Relaxed structures from a DFT study of these cases:
- the reaction La* + 3 F* → La vacancy + LaF3(g) at a top La atom (originally bonded to 9 F) on LaF3(0001)
- the reaction La(hfac)2* + F* → La vacancy + LaF(hfac)2(g) at a top La atom (originally bonded to 9 F) on LaF3(0001)
- the reaction La(hfac)* + F* + Hhfac(g) → La(hfac)2* + HF(g) at a top La atom (originally bonded to 9 F) on LaF3(0001)
- the reaction La* + 3 F* + 2 Hhfac(g) → La vacancy + LaF(hfac)2(g) + 2 HF(g) at a top La atom (originally bonded to 9 F) on LaF3(0001)
- the etch reaction LaF3(s) + 2 Hhfac(g) → LaF(hfac)2(g) + 2 HF(g) of bulk LaF3 (P-3c1)
- a top La atom (originally bonded to 9 F) carrying 1 hfac (the surface has 1 F fewer) on LaF3(0001)
- a top La atom (originally bonded to 9 F) carrying 2 hfac (the surface has 2 F fewer) on LaF3(0001)

They can include metastable forms and reference structures, such as a clean host or a free molecule. Learned potentials proposed many of the starting structures, and made any amorphous part.

A slab (C10F91H2La27O4), relaxed in r2SCAN+rVV10 with the first 24 atoms held:
134
Lattice="12.3864 0 0 6.1932 10.727 0 0 0 30" pbc="T T F"
F 9.851 0.834 6.003
F 6.738 0.966 6.004
F 1.99 1.778 6.003
F 3.66 4.408 6.004
F 12.938 4.535 6
F 8.18 5.353 6.004
F 9.845 7.982 6
F 6.738 8.114 6.003
F 14.376 8.937 6
F 10.323 3.577 6.57
F 16.513 7.152 6.57
F 10.322 10.725 6.57
F 0 0 7.025
F 6.193 3.575 7.03
F 12.386 7.151 7.018
La 8.314 2.275 7.205
La 4.007 2.389 7.205
La 12.455 2.486 7.204
La 14.505 5.848 7.205
La 10.198 5.968 7.205
La 6.259 6.062 7.205
La 8.312 9.424 7.204
La 16.392 9.543 7.204
La 12.455 9.638 7.205
F 14.447 3.583 7.994
F 8.265 7.15 8.005
F 14.446 10.723 8.006
F 2.248 0.897 8.418
F 10.488 1.506 8.413
F 8.48 4.462 8.427
F 12.02 4.724 8.416
F 4.275 5.1 8.419
F 14.655 8.043 8.408
F 5.841 8.33 8.391
F 10.478 8.671 8.397
F 5.84 1.17 8.453
F 8.17 2.091 9.62
F 12.674 2.427 9.624
F 3.891 2.63 9.598
F 14.294 5.715 9.616
F 6.497 6.016 9.582
F 10.219 6.201 9.606
F 8.151 9.277 9.6
F 12.658 9.509 9.618
F 16.349 9.756 9.607
F 4.136 0.035 10.402
F 4.141 7.141 10.386
F 10.294 3.542 10.478
F 6.168 3.58 10.607
F 6.21 10.718 10.748
La 10.286 1.177 10.842
La 4.075 4.774 10.837
La 6.204 8.289 10.792
La 14.508 8.346 10.831
La 10.301 8.387 10.805
La 2.099 1.236 10.851
La 6.218 1.174 10.877
La 12.363 4.72 10.851
La 8.267 4.782 10.856
F 12.395 7.161 10.939
F 8.291 7.156 11.223
F 14.433 3.587 11.334
F 14.429 10.699 11.291
F 4.325 2.198 12.045
F 5.936 5.884 12.024
F 12.126 2.326 12.1
F 8.152 2.616 12.114
F 10.453 5.672 12.066
F 14.647 6.196 12.07
F 16.693 9.313 12.074
F 12.067 9.635 12.084
F 8.442 9.798 12.065
F 6.698 8.177 13.139
F 9.917 0.871 13.182
F 8.164 5.165 13.236
F 10.191 8.048 13.244
F 2.017 1.573 13.318
F 3.942 4.53 13.298
F 12.694 4.776 13.289
F 14.258 8.601 13.255
F 6.351 1.157 13.579
F 10.313 3.487 13.71
F 4.195 7.247 13.657
F 10.25 10.707 13.824
F 0.049 0.001 14.285
La 6.175 6.093 14.43
La 8.317 9.425 14.423
La 4.128 2.344 14.475
La 12.378 2.483 14.502
F 6.201 3.658 14.466
La 10.3 5.798 14.466
La 14.639 6.027 14.472
La 12.273 9.493 14.456
La 16.449 9.537 14.503
La 8.364 2.347 14.579
F 12.415 7.099 14.744
F 14.468 3.647 15.027
F 8.288 7.117 15.093
F 14.33 10.662 15.097
F 5.88 8.349 15.54
F 10.486 1.403 15.56
F 8.725 4.466 15.648
F 11.773 4.442 15.725
F 4.278 5.613 15.695
F 14.982 8.033 15.677
F 10.311 8.757 15.689
O 2.313 0.918 15.903
O 5.118 0.485 16.171
O 7.186 2.361 16.765
O 4.342 3.046 16.778
C 2.398 0.786 17.17
C 4.738 0.13 17.302
F 12.767 9.359 17.275
F 12.833 2.09 17.381
C 7.163 3.241 17.65
C 4.764 3.843 17.639
F 6.442 10.663 17.578
F 14.944 4.776 17.659
F 9.514 2.877 17.835
C 3.496 0.396 17.909
C 1.05 0.978 17.87
C 6.078 4.018 18.081
C 11.959 10.049 18.118
C 8.479 3.464 18.434
C 3.674 4.641 18.389
F 8.763 4.766 18.592
F 6.537 0.141 18.837
F 4.078 5.857 18.764
H 6.257 4.739 18.865
F 11.39 9.173 18.942
H 3.372 0.193 18.962
F 1.128 1.098 19.187
F 3.329 3.959 19.503
F 8.361 2.927 19.666

A slab (C10F91H2La27O4), relaxed in r2SCAN+rVV10 with the first 24 atoms held:
134
Lattice="12.3864 0 0 6.1932 10.727 0 0 0 30" pbc="T T F"
F 9.851 0.834 6.003
F 6.738 0.966 6.004
F 1.99 1.778 6.003
F 3.66 4.408 6.004
F 12.938 4.535 6
F 8.18 5.353 6.004
F 9.845 7.982 6
F 6.738 8.114 6.003
F 14.376 8.937 6
F 10.323 3.577 6.57
F 16.513 7.152 6.57
F 10.322 10.725 6.57
F 0 0 7.025
F 6.193 3.575 7.03
F 12.386 7.151 7.018
La 8.314 2.275 7.205
La 4.007 2.389 7.205
La 12.455 2.486 7.204
La 14.505 5.848 7.205
La 10.198 5.968 7.205
La 6.259 6.062 7.205
La 8.312 9.424 7.204
La 16.392 9.543 7.204
La 12.455 9.638 7.205
F 2.063 3.574 8.001
F 8.256 7.154 8.001
F 14.454 10.722 7.999
F 2.264 0.89 8.432
F 5.84 1.176 8.433
F 10.48 1.514 8.412
F 8.459 4.464 8.421
F 12.023 4.737 8.413
F 4.289 5.09 8.405
F 14.652 8.052 8.409
F 5.83 8.319 8.414
F 10.483 8.663 8.405
F 8.157 2.092 9.608
F 12.662 2.382 9.606
F 3.939 2.623 9.618
F 14.331 5.691 9.589
F 6.489 6.002 9.603
F 10.143 6.193 9.594
F 8.124 9.27 9.618
F 12.683 9.578 9.619
F 16.365 9.782 9.613
F 4.141 0.011 10.37
F 10.317 3.578 10.447
F 16.508 7.144 10.386
F 6.186 3.574 10.689
F 12.389 7.174 10.743
La 10.296 1.21 10.831
La 12.392 4.74 10.827
La 4.089 4.782 10.82
La 8.279 4.8 10.841
La 6.186 8.28 10.835
La 10.287 8.37 10.816
La 14.493 8.375 10.823
La 2.118 1.221 10.873
La 6.2 1.158 10.877
F 6.212 10.706 10.885
F 14.433 3.569 11.267
F 8.259 7.17 11.292
F 14.46 10.726 11.324
F 10.494 5.781 12.036
F 14.525 6.225 12.033
F 4.261 2.072 12.102
F 12.163 2.364 12.056
F 8.338 2.597 12.055
F 5.918 5.949 12.058
F 16.645 9.265 12.071
F 12.054 9.569 12.09
F 8.52 9.804 12.086
F 3.694 4.435 13.158
F 8.198 5.197 13.231
F 10.173 0.908 13.27
F 12.678 4.761 13.254
F 10.171 8.097 13.27
F 6.565 8.331 13.272
F 14.287 8.638 13.253
F 6.552 1.045 13.394
F 1.947 1.409 13.43
F 10.291 3.568 13.578
F 4.141 7.101 13.643
F 6.152 3.606 13.719
F 4.176 0.125 14.019
La 8.353 2.4 14.433
La 12.249 2.464 14.434
La 10.301 5.85 14.441
La 14.554 5.957 14.439
La 6.187 6.002 14.487
La 16.482 9.376 14.47
La 8.419 9.496 14.456
La 12.354 9.555 14.492
La 4.155 2.495 14.551
F 12.402 7.127 14.667
F 6.215 10.698 14.756
F 14.364 3.544 15.004
F 8.281 7.154 15.09
F 14.487 10.709 15.107
F 4.203 5.19 15.489
F 8.782 4.421 15.613
F 10.338 1.829 15.676
F 11.795 4.484 15.663
F 5.569 8.002 15.673
F 14.921 7.972 15.651
F 10.416 8.838 15.692
O 2.506 0.689 16.132
O 5.823 0.954 16.069
O 6.315 3.645 16.146
O 3.721 3.018 17
F 7.535 9.315 17.078
C 1.821 0.911 17.167
C 6.164 1.047 17.288
C 6.572 3.439 17.344
F 14.279 5.334 17.32
F 12.775 9.442 17.278
F 6.801 5.797 17.487
C 2.671 3.123 17.647
F 18.271 10.636 17.604
C 7.205 10.453 17.733
C 1.714 2.113 17.855
C 6.539 2.186 17.982
C 12.293 10.449 18.059
C 6.996 4.662 18.183
C 14.804 4.51 18.275
F 11.024 10.152 18.355
F 8.289 4.594 18.515
H 13.353 2.224 18.627
F 3.543 5.067 18.704
H 6.802 2.11 19.027
F 7.466 10.256 19.025
F 13 10.446 19.185
F 13.927 4.481 19.282
F 6.287 4.745 19.315

A slab (C10F91H2La27O4), relaxed in r2SCAN+rVV10 with the first 24 atoms held:
134
Lattice="12.3864 0 0 6.1932 10.727 0 0 0 30" pbc="T T F"
F 9.851 0.834 6.003
F 6.738 0.966 6.004
F 1.99 1.778 6.003
F 3.66 4.408 6.004
F 12.938 4.535 6
F 8.18 5.353 6.004
F 9.845 7.982 6
F 6.738 8.114 6.003
F 14.376 8.937 6
F 10.323 3.577 6.57
F 16.513 7.152 6.57
F 10.322 10.725 6.57
F 0 0 7.025
F 6.193 3.575 7.03
F 12.386 7.151 7.018
La 8.314 2.275 7.205
La 4.007 2.389 7.205
La 12.455 2.486 7.204
La 14.505 5.848 7.205
La 10.198 5.968 7.205
La 6.259 6.062 7.205
La 8.312 9.424 7.204
La 16.392 9.543 7.204
La 12.455 9.638 7.205
F 8.255 0.005 7.989
F 2.069 3.572 8.002
F 8.254 7.146 7.994
F 2.256 0.885 8.441
F 5.832 1.175 8.433
F 10.479 1.519 8.422
F 8.462 4.456 8.423
F 12.037 4.766 8.395
F 4.297 5.088 8.4
F 14.626 8.05 8.392
F 5.828 8.321 8.436
F 10.5 8.643 8.401
F 8.157 2.118 9.618
F 12.648 2.465 9.606
F 3.968 2.601 9.623
F 14.388 5.7 9.586
F 6.473 5.988 9.614
F 10.113 6.145 9.611
F 8.195 9.213 9.615
F 12.672 9.633 9.623
F 16.273 9.757 9.599
F 12.389 7.185 10.512
F 16.513 7.177 10.464
F 6.198 10.698 10.492
F 10.303 10.706 10.468
F 10.351 3.569 10.554
F 6.181 3.565 10.711
La 10.306 1.174 10.838
La 4.101 4.796 10.802
La 8.278 4.774 10.848
La 12.42 4.779 10.793
La 10.286 8.329 10.82
La 14.468 8.39 10.797
La 6.193 1.147 10.869
La 2.068 1.214 10.862
La 6.227 8.306 10.862
F 2.071 3.56 11.182
F 8.255 0.026 11.291
F 8.25 7.132 11.29
F 14.411 6.262 12.035
F 4.276 2.031 12.123
F 12.246 2.088 12.083
F 8.345 2.617 12.079
F 5.902 5.945 12.081
F 10.609 5.864 12.075
F 16.786 9.423 12.061
F 12.069 9.479 12.116
F 8.224 9.84 12.101
F 3.615 4.383 13.127
F 12.89 4.46 13.129
F 9.888 8.131 13.192
F 14.429 8.893 13.154
F 10.114 0.972 13.326
F 8.223 5.201 13.254
F 6.563 1.039 13.431
F 6.475 8.298 13.387
F 2.052 1.415 13.518
F 10.379 3.654 13.623
F 16.401 7.067 13.636
F 6.155 3.62 13.698
F 12.414 7.136 13.995
F 4.235 0.013 14.117
La 8.416 2.457 14.444
La 12.293 2.479 14.441
La 14.45 5.83 14.43
La 4.21 2.443 14.48
La 6.127 6.001 14.492
La 10.261 6.015 14.472
La 16.462 9.36 14.458
La 8.39 9.535 14.532
La 12.503 9.507 14.513
F 12.371 0.009 14.662
F 8.19 7.173 15.125
F 8.364 0.043 15.188
F 2.035 3.443 15.19
F 12.108 4.853 15.508
F 4.149 5.058 15.473
F 14.527 7.993 15.507
F 10.611 8.434 15.583
F 10.414 1.993 15.735
F 8.853 4.455 15.663
F 5.278 7.831 15.73
O 5.869 0.952 16.118
O 6.309 3.658 16.14
O 2.785 0.881 16.203
O 7.325 9.397 16.789
C 2.16 1.32 17.205
F 3.818 3.031 17.235
F 16.804 9.988 17.233
C 6.302 1.064 17.301
C 6.653 3.466 17.322
F 12.883 9.452 17.309
F 6.897 5.827 17.414
C 6.757 10.236 17.502
C 1.001 0.815 17.782
C 2.766 2.538 17.926
C 6.717 2.216 17.958
F 14.274 3.526 18.1
C 17.812 9.788 18.145
C 12.479 10.48 18.1
C 6.997 4.714 18.158
F 5.429 8.51 18.475
F 11.228 10.208 18.492
H 12.901 1.382 18.562
F 8.23 4.653 18.665
H 7.053 2.153 18.982
F 3.232 2.182 19.132
F 6.135 4.831 19.181
F 13.265 10.489 19.172
F 17.482 10.508 19.222

A slab (C10F91H2La27O4), relaxed in r2SCAN+rVV10 with the first 24 atoms held:
134
Lattice="12.3864 0 0 6.1932 10.727 0 0 0 30" pbc="T T F"
F 9.851 0.834 6.003
F 6.738 0.966 6.004
F 1.99 1.778 6.003
F 3.66 4.408 6.004
F 12.938 4.535 6
F 8.18 5.353 6.004
F 9.845 7.982 6
F 6.738 8.114 6.003
F 14.376 8.937 6
F 10.323 3.577 6.57
F 16.513 7.152 6.57
F 10.322 10.725 6.57
F 0 0 7.025
F 6.193 3.575 7.03
F 12.386 7.151 7.018
La 8.314 2.275 7.205
La 4.007 2.389 7.205
La 12.455 2.486 7.204
La 14.505 5.848 7.205
La 10.198 5.968 7.205
La 6.259 6.062 7.205
La 8.312 9.424 7.204
La 16.392 9.543 7.204
La 12.455 9.638 7.205
F 8.254 0.004 7.988
F 2.069 3.572 8.001
F 8.254 7.146 7.994
F 2.255 0.886 8.441
F 5.832 1.175 8.434
F 10.479 1.519 8.421
F 8.463 4.456 8.423
F 12.038 4.766 8.394
F 4.296 5.087 8.4
F 14.625 8.05 8.391
F 5.828 8.321 8.435
F 10.5 8.642 8.4
F 8.158 2.118 9.618
F 12.646 2.465 9.607
F 3.967 2.6 9.626
F 14.387 5.701 9.584
F 6.474 5.989 9.612
F 10.115 6.145 9.611
F 8.195 9.213 9.613
F 12.672 9.632 9.623
F 16.271 9.757 9.597
F 12.39 7.187 10.515
F 16.513 7.176 10.46
F 6.198 10.697 10.488
F 10.302 10.707 10.462
F 10.351 3.569 10.558
F 6.18 3.566 10.707
La 10.306 1.173 10.839
La 4.099 4.797 10.804
La 8.277 4.773 10.848
La 12.42 4.78 10.793
La 10.286 8.33 10.818
La 14.47 8.39 10.796
La 6.191 1.148 10.87
La 2.068 1.214 10.864
La 6.227 8.306 10.86
F 2.07 3.559 11.179
F 8.253 0.027 11.291
F 8.251 7.132 11.287
F 14.414 6.257 12.033
F 4.278 2.021 12.131
F 12.247 2.08 12.086
F 8.343 2.614 12.079
F 5.903 5.947 12.076
F 10.61 5.865 12.075
F 16.783 9.423 12.055
F 12.065 9.491 12.115
F 8.223 9.84 12.1
F 3.615 4.373 13.128
F 12.893 4.451 13.126
F 8.225 5.205 13.249
F 9.89 8.137 13.19
F 14.427 8.893 13.15
F 10.108 0.969 13.327
F 6.47 8.3 13.383
F 6.559 1.044 13.453
F 2.056 1.408 13.525
F 10.38 3.654 13.625
F 16.401 7.062 13.628
F 6.156 3.625 13.678
F 12.416 7.13 13.981
F 4.24 0.01 14.141
La 8.421 2.455 14.444
La 12.297 2.479 14.443
La 14.45 5.823 14.429
La 4.225 2.443 14.491
La 6.125 5.999 14.487
La 10.259 6.019 14.472
La 16.462 9.354 14.453
La 8.384 9.539 14.53
La 12.501 9.496 14.513
F 12.367 0.009 14.651
F 8.185 7.178 15.117
F 8.365 0.033 15.198
F 2.041 3.436 15.195
F 12.112 4.855 15.504
F 4.143 5.062 15.471
F 14.53 7.984 15.499
F 10.613 8.404 15.579
F 10.415 1.999 15.736
F 8.836 4.46 15.658
F 5.276 7.826 15.726
O 6.276 3.635 16.115
O 2.79 0.879 16.209
O 5.891 0.9 16.159
O 7.307 9.414 16.783
C 2.158 1.329 17.202
F 16.788 10.002 17.2
C 6.453 1.037 17.279
F 3.844 3.012 17.253
C 6.693 3.457 17.278
F 6.89 5.826 17.35
F 12.84 9.39 17.277
C 6.738 10.26 17.488
C 0.984 0.839 17.764
C 6.862 2.216 17.9
C 2.778 2.534 17.933
F 14.3 3.535 18.105
C 7.015 4.718 18.102
C 17.787 9.818 18.125
C 12.856 10.473 18.091
H 12.882 1.412 18.538
F 5.405 8.545 18.475
F 8.247 4.691 18.612
F 14.01 10.458 18.755
H 7.298 2.168 18.888
F 11.861 10.317 18.973
F 3.228 2.163 19.14
F 6.148 4.824 19.122
F 17.444 10.554 19.188

A molecule (C10F13H2LaO4), relaxed in r2SCAN+rVV10:
30
C10F13H2LaO4
La -1.485 -0.316 -0.697
F -3.341 -0.714 -1.555
O -1.245 1.979 0.031
C -1.183 2.591 1.127
C -0.994 4.111 0.98
F -2.008 4.629 0.277
F 0.143 4.364 0.32
F -0.939 4.745 2.158
C -1.268 2.044 2.408
C -1.453 0.675 2.602
C -1.551 0.136 4.04
F -2.723 -0.487 4.213
F -1.453 1.098 4.965
F -0.572 -0.751 4.258
O -1.555 -0.213 1.718
H -1.2 2.693 3.264
O -0.029 -2.246 -0.626
C 1.026 -2.621 -1.197
C 1.546 -3.984 -0.709
F 0.615 -4.924 -0.907
F 1.808 -3.925 0.603
F 2.664 -4.369 -1.338
C 1.736 -1.944 -2.189
C 1.306 -0.711 -2.679
C 2.126 -0.022 -3.783
F 1.361 0.173 -4.864
F 3.197 -0.734 -4.156
F 2.552 1.172 -3.353
O 0.29 -0.061 -2.321
H 2.631 -2.388 -2.592
